Relaxed structures: Pmc21 InGaN2(110) [wurtzite (10-10)] on I4/mmm KrF2(112)

2 cells of InGaN2(110) on 3 of KrF2(112), with [001] along [1-10]; the film is strained by +4.2% and −4.1% in the plane and +0.5% along its normal. The learned potential PET-MAD placed the film on the substrate, for up to three pairs of terminations. DFT then relaxed up to 6 Å on each side of the interface, with the rest of the substrate held and the rest of the film rigid, and the same atoms of each slab alone.

The interface (54 F, 32 Ga, 32 In, 27 Kr and 64 N atoms), relaxed in r2SCAN+rVV10:
209
Lattice="0 5.6766 0 -12.9237 0 0 0 0 60.48" pbc="T T F"
F -9.613 0.076 7.849
F -5.305 0.076 7.849
F -0.997 0.076 7.849
Kr -10.998 0.078 9.135
Kr -6.69 0.078 9.135
Kr -2.382 0.078 9.135
F -11.786 2.919 10.199
F -7.478 2.919 10.199
F -3.17 2.919 10.199
F -12.396 0.074 10.437
F -8.088 0.074 10.437
F -3.78 0.074 10.437
Kr -8.842 2.903 11.548
Kr -4.534 2.903 11.548
Kr -0.226 2.903 11.548
F -10.081 0.055 12.373
F -5.773 0.055 12.373
F -1.465 0.055 12.373
F -10.192 2.885 12.882
F -5.884 2.885 12.882
F -1.576 2.885 12.882
Kr -11.375 0.028 13.775
Kr -7.067 0.028 13.775
Kr -2.759 0.028 13.775
F -12.216 2.838 14.785
F -7.908 2.838 14.785
F -3.6 2.838 14.785
F -12.662 0 15.176
F -8.354 0 15.176
F -4.047 0 15.176
Kr -9.35 2.838 16.048
Kr -5.042 2.838 16.048
Kr -0.735 2.838 16.048
F -10.346 0 16.92
F -6.038 0 16.92
F -1.73 0 16.92
F -10.792 2.838 17.311
F -6.484 2.838 17.311
F -2.176 2.838 17.311
Kr -11.788 0 18.183
Kr -7.48 0 18.183
Kr -3.172 0 18.183
F -12.784 2.838 19.055
F -8.476 2.838 19.055
F -4.168 2.838 19.055
F -8.922 0 19.446
F -4.614 0 19.446
F -0.306 0 19.446
Kr -9.918 2.838 20.318
Kr -5.61 2.838 20.318
Kr -1.302 2.838 20.318
F -10.914 0 21.19
F -6.606 0 21.19
F -2.298 0 21.19
F -11.36 2.838 21.581
F -7.052 2.838 21.581
F -2.744 2.838 21.581
Kr -3.683 0.036 22.489
Kr -12.335 0.053 22.463
Kr -8.042 5.67 22.458
F -9.033 2.795 23.343
F -4.712 2.897 23.309
F -0.421 2.949 23.38
F -0.846 0.111 23.716
F -9.44 5.648 23.738
F -5.086 0.076 23.798
Kr -6.154 2.932 24.543
Kr -10.447 2.785 24.633
Kr -1.829 3.029 24.644
F -11.249 5.611 25.288
F -7.559 2.942 25.815
F -2.866 0.243 25.861
F -11.834 2.766 25.915
F -3.268 3.128 25.894
Kr -4.372 0.648 26.931
Kr -12.784 5.585 26.902
F -5.921 1.152 27.949
Kr -7.953 4.483 28.398
F -1.31 5.28 29.111
F -4.773 5.215 29.746
F -11.156 5.341 29.694
In -0.329 5.629 30.82
In -6.731 0.009 30.897
N -6.905 2.068 31.156
Ga -3.649 5.613 31.222
Ga -10.144 5.667 31.224
N -3.485 1.813 31.308
N -9.942 1.862 31.313
N -0.45 2.011 31.292
N -8.51 4.774 31.81
N -2.075 4.726 31.894
Ga -8.442 2.793 31.971
In -5.166 2.833 31.996
Ga -2.009 2.769 32.015
In -11.629 2.853 32.013
N -11.676 4.99 32.242
N -5.197 4.971 32.273
In -8.419 0.03 33.818
In -1.958 0.015 33.839
N -8.479 2.229 33.916
N -2.03 2.205 33.95
N -11.522 1.978 34.048
N -5.063 1.975 34.042
Ga -11.646 5.676 34.04
Ga -5.175 5.675 34.058
Ga -10.023 2.861 34.91
Ga -3.574 2.856 34.92
N -10.088 4.841 34.869
N -3.632 4.83 34.89
In -6.753 2.881 34.973
In -0.295 2.876 34.976
N -6.751 5.071 35.05
N -0.281 5.064 35.054
In -10.017 0.038 36.827
In -3.555 0.038 36.827
N -10.067 2.241 36.793
N -3.605 2.241 36.793
Ga -6.742 0.023 36.904
Ga -0.28 0.023 36.904
N -6.656 2.001 36.937
N -0.194 2.001 36.937
Ga -11.618 2.855 37.829
Ga -5.157 2.855 37.829
N -11.703 4.838 37.794
N -5.241 4.838 37.794
In -8.344 2.882 37.904
In -1.882 2.882 37.904
N -8.298 5.081 37.941
N -1.836 5.081 37.941
In -11.607 0.038 39.743
In -5.145 0.038 39.743
N -11.657 2.241 39.709
N -5.195 2.241 39.709
Ga -8.332 0.023 39.82
Ga -1.87 0.023 39.82
N -8.246 2.001 39.853
N -1.784 2.001 39.853
Ga -6.747 2.855 40.745
Ga -0.285 2.855 40.745
N -6.831 4.838 40.71
N -0.369 4.838 40.71
In -9.934 2.882 40.82
In -3.472 2.882 40.82
N -9.888 5.081 40.857
N -3.426 5.081 40.857
N -6.785 2.241 42.625
N -0.323 2.241 42.625
Ga -9.921 0.023 42.736
In -6.735 0.038 42.659
Ga -3.46 0.023 42.736
In -0.273 0.038 42.659
N -9.836 2.001 42.769
N -3.374 2.001 42.769
N -8.421 4.838 43.626
N -1.959 4.838 43.626
In -11.524 2.882 43.736
Ga -8.336 2.855 43.661
In -5.062 2.882 43.736
Ga -1.875 2.855 43.661
N -11.478 5.081 43.773
N -5.016 5.081 43.773
N -8.375 2.241 45.542
N -1.913 2.241 45.542
In -8.325 0.038 45.575
In -1.863 0.038 45.575
Ga -11.511 0.023 45.653
Ga -5.05 0.023 45.653
N -11.426 2.001 45.686
N -4.964 2.001 45.686
N -10.011 4.838 46.542
N -3.549 4.838 46.542
Ga -9.927 2.855 46.578
Ga -3.465 2.855 46.578
In -6.652 2.882 46.652
In -0.19 2.882 46.652
N -6.606 5.081 46.69
N -0.144 5.081 46.69
N -9.965 2.224 48.448
N -3.503 2.224 48.448
In -9.921 0.021 48.513
In -3.459 0.021 48.513
Ga -6.638 0.003 48.574
Ga -0.176 0.003 48.574
N -6.559 1.993 48.611
N -0.097 1.993 48.611
Ga -11.509 2.877 49.433
Ga -5.048 2.877 49.433
In -8.253 2.893 49.521
In -1.791 2.893 49.521
N -11.608 4.834 49.474
N -5.146 4.834 49.474
N -8.186 5.083 49.596
N -1.724 5.083 49.596
N -11.53 2.193 51.348
N -5.068 2.193 51.348
In -11.539 0.018 51.514
In -5.077 0.018 51.514
N -8.152 1.974 51.579
N -1.69 1.974 51.579
Ga -8.216 5.653 51.56
Ga -1.754 5.653 51.56
Ga -6.636 3.014 52.033
Ga -0.174 3.014 52.033
In -9.826 3.055 52.292
In -3.364 3.055 52.292
N -6.747 4.788 52.381
N -0.285 4.788 52.381
N -9.782 5.086 52.444
N -3.32 5.086 52.444

The strained slab of Pmc21 InGaN2(110) [wurtzite (10-10)] alone (32 Ga, 32 In and 64 N atoms), relaxed in r2SCAN+rVV10:
128
Lattice="0 5.6766 0 -12.9237 0 0 0 0 34.56" pbc="T T F"
N -9.89 2.031 6.644
N -3.429 2.031 6.644
N -6.854 2.326 6.584
N -0.392 2.326 6.584
In -6.814 0.293 6.709
In -0.353 0.293 6.709
Ga -10.006 0.256 7.004
Ga -3.544 0.256 7.004
N -8.481 4.891 7.444
N -2.019 4.891 7.444
In -11.558 2.943 7.506
Ga -8.419 2.897 7.461
In -5.096 2.943 7.506
Ga -1.958 2.897 7.461
N -11.581 5.114 7.675
N -5.119 5.114 7.675
N -8.452 2.322 9.432
N -1.99 2.322 9.432
In -8.384 0.136 9.491
In -1.922 0.136 9.491
N -11.492 2.074 9.55
N -5.03 2.074 9.55
Ga -11.596 0.118 9.585
Ga -5.134 0.118 9.585
Ga -10.003 2.921 10.443
Ga -3.541 2.921 10.443
N -10.08 4.911 10.405
N -3.618 4.911 10.405
In -6.714 2.942 10.505
In -0.252 2.942 10.505
N -6.679 5.141 10.576
N -0.217 5.141 10.576
N -10.037 2.321 12.332
N -3.576 2.321 12.332
In -9.987 0.118 12.365
Ga -6.712 0.102 12.443
In -3.525 0.118 12.365
Ga -0.25 0.102 12.443
N -6.626 2.08 12.476
N -0.165 2.08 12.476
N -11.673 4.917 13.332
N -5.211 4.917 13.332
Ga -11.589 2.935 13.368
Ga -5.127 2.935 13.368
In -8.314 2.961 13.443
In -1.852 2.961 13.443
N -8.268 5.16 13.48
N -1.807 5.16 13.48
N -11.627 2.321 15.248
N -5.166 2.321 15.248
In -11.577 0.118 15.282
In -5.115 0.118 15.282
Ga -8.302 0.102 15.359
Ga -1.84 0.102 15.359
N -8.216 2.08 15.392
N -1.755 2.08 15.392
N -6.801 4.917 16.249
N -0.339 4.917 16.249
Ga -6.717 2.935 16.284
Ga -0.255 2.935 16.284
In -9.904 2.961 16.359
In -3.442 2.961 16.359
N -9.858 5.16 16.396
N -3.397 5.16 16.396
In -6.705 0.118 18.198
In -0.243 0.118 18.198
N -6.756 2.321 18.164
N -0.294 2.321 18.164
Ga -9.892 0.102 18.275
Ga -3.43 0.102 18.275
N -9.806 2.08 18.308
N -3.345 2.08 18.308
Ga -8.307 2.935 19.2
Ga -1.845 2.935 19.2
N -8.391 4.917 19.165
N -1.929 4.917 19.165
In -11.494 2.961 19.275
In -5.032 2.961 19.275
N -11.448 5.16 19.312
N -4.987 5.16 19.312
In -8.295 0.118 21.114
In -1.833 0.118 21.114
N -8.345 2.321 21.08
N -1.884 2.321 21.08
Ga -11.482 0.102 21.191
Ga -5.02 0.102 21.191
N -11.396 2.08 21.224
N -4.935 2.08 21.224
Ga -9.897 2.935 22.116
Ga -3.435 2.935 22.116
N -9.981 4.917 22.081
N -3.519 4.917 22.081
In -6.622 2.961 22.191
In -0.16 2.961 22.191
N -6.577 5.16 22.228
N -0.115 5.16 22.228
N -9.935 2.303 23.987
N -3.473 2.303 23.987
In -9.891 0.1 24.052
Ga -6.608 0.082 24.113
In -3.429 0.1 24.052
Ga -0.146 0.082 24.113
N -6.529 2.073 24.149
N -0.068 2.073 24.149
Ga -11.48 2.957 24.972
Ga -5.018 2.957 24.972
N -11.579 4.914 25.013
N -5.117 4.914 25.013
In -8.223 2.972 25.06
In -1.761 2.972 25.06
N -8.156 5.162 25.135
N -1.694 5.162 25.135
N -11.5 2.272 26.886
N -5.038 2.272 26.886
In -11.509 0.097 27.053
Ga -8.187 0.056 27.099
In -5.047 0.097 27.053
Ga -1.725 0.056 27.099
N -8.122 2.053 27.118
N -1.66 2.053 27.118
Ga -6.607 3.093 27.571
Ga -0.145 3.093 27.571
In -9.796 3.134 27.83
In -3.335 3.134 27.83
N -6.717 4.867 27.92
N -0.255 4.867 27.92
N -9.752 5.165 27.983
N -3.29 5.165 27.983
